Relaxed crystal structures

SeO2 (Pmc21), relaxed in r2SCAN+rVV10:
{"group": "Pmc2_1", "cell": {"a": 5.081, "b": 4.496, "c": 14.602}, "sites": [["Se", "2a", 0, 0.0252, 0], ["Se", "2a", 0, 0.4576, 0.2522], ["Se", "2b", 0.5, 0.1651, 0.6892], ["Se", "2b", 0.5, 0.4123, 0.9418], ["O", "2a", 0, 0.1024, 0.2321], ["O", "2a", 0, 0.3264, 0.474], ["O", "2b", 0.5, 0.0254, 0.5864], ["O", "2b", 0.5, 0.4428, 0.3397], ["O", "4c", 0.249, 0.4409, 0.669], ["O", "4c", 0.2502, 0.1366, 0.9195]]}

SeO2 (P41212), relaxed in r2SCAN+rVV10:
{"group": "P4_12_12", "cell": {"a": 4.851, "c": 7.106}, "sites": [["Se", "4a", 0.056, 0.056, 0], ["O", "8b", 0.1419, 0.2528, 0.1847]]}

TiSeO4 (Pna21), relaxed in r2SCAN+rVV10:
{"group": "Pna2_1", "cell": {"a": 5.345, "b": 4.91, "c": 11.19}, "sites": [["Se", "4a", 0.8837, 0.062, 0], ["Ti", "4a", 0.3453, -0.037, 0.2477], ["O", "4a", 0.2812, 0.1468, 0.1142], ["O", "4a", 0.1681, 0.6612, 0.2192], ["O", "4a", 0.1057, 0.123, 0.3632], ["O", "4a", 0.4182, 0.83, 0.4344]]}

TiSeO4 (P21/c), relaxed in r2SCAN+rVV10:
{"group": "P2_1/n", "cell": {"a": 5.649, "b": 5.065, "c": 12.06, "beta": 113}, "sites": [["Ti", "4e", 0.1421, 0.2149, -0.0067], ["Se", "4e", 0.4964, 0.7536, 0.171], ["O", "4e", 0.9826, 0.0649, 0.0951], ["O", "4e", 0.204, 0.5882, 0.0886], ["O", "4e", 0.4569, 0.0645, 0.1116], ["O", "4e", 0.6885, 0.622, 0.1077]]}

Tl2SeO3 (P-3), relaxed in r2SCAN+rVV10:
{"group": "P-3", "cell": {"a": 6.209, "c": 7.174}, "sites": [["Tl", "1a", 0, 0, 0], ["Tl", "1b", 0, 0, 0.5], ["Tl", "2d", "1/3", "2/3", 0.6403], ["Se", "2d", "1/3", "2/3", 0.1552], ["O", "6g", 0.1262, 0.3931, 0.2582]]}

PbSeO3 (P21/m), relaxed in r2SCAN+rVV10:
{"group": "P2_1/m", "cell": {"a": 4.532, "b": 5.485, "c": 6.815, "beta": 113.47}, "sites": [["Pb", "2e", 0.3376, 0.25, 0.6997], ["Se", "2e", 0.0733, 0.25, 0.1601], ["O", "2e", 0.4211, 0.25, 0.1236], ["O", "4f", 0.1315, 0.0125, 0.3346]]}

TeSeO4 (P21), relaxed in r2SCAN+rVV10:
{"group": "P2_1", "cell": {"a": 7.317, "b": 5.141, "c": 4.489, "beta": 90.83}, "sites": [["Te", "2a", 0.3683, 0.7, 0.2757], ["Se", "2a", 0.1283, 0.3042, 0.7619], ["O", "2a", 0.2947, 0.3448, 0.0322], ["O", "2a", 0.1853, 0.608, 0.5581], ["O", "2a", 0.938, 0.4243, 0.8995], ["O", "2a", 0.559, 0.4815, 0.4185]]}

Ti(SeO3)2 (Pa-3), relaxed in r2SCAN+rVV10:
{"group": "Pa-3", "cell": {"a": 8.03}, "sites": [["Ti", "4a", 0, 0, 0], ["Se", "8c", 0.3306, 0.3306, 0.3306], ["O", "24d", 0.4648, 0.4661, 0.2378]]}

TiSe3O8 (Ia-3), relaxed in r2SCAN+rVV10:
{"group": "Ia-3", "cell": {"a": 10.797}, "sites": [["Ti", "8a", 0, 0, 0], ["Se", "24d", 0.1884, 0, 0.25], ["O", "48e", 0.4383, 0.1403, 0.4064], ["O", "16c", 0.1691, 0.1691, 0.1691]]}

TeSeO4 (Cc), relaxed in r2SCAN+rVV10:
{"group": "Cc", "cell": {"a": 7.943, "b": 12.401, "c": 4.355, "beta": 122.26}, "sites": [["Te", "4a", 0, 0.1125, 0], ["Se", "4a", 0.0087, 0.38, 0.2757], ["O", "4a", 0.1946, 0.3813, 0.175], ["O", "4a", 0.3223, 0.0978, 0.3355], ["O", "4a", 0.486, 0.4521, 0.8838], ["O", "4a", 0.4898, 0.253, 0.832]]}
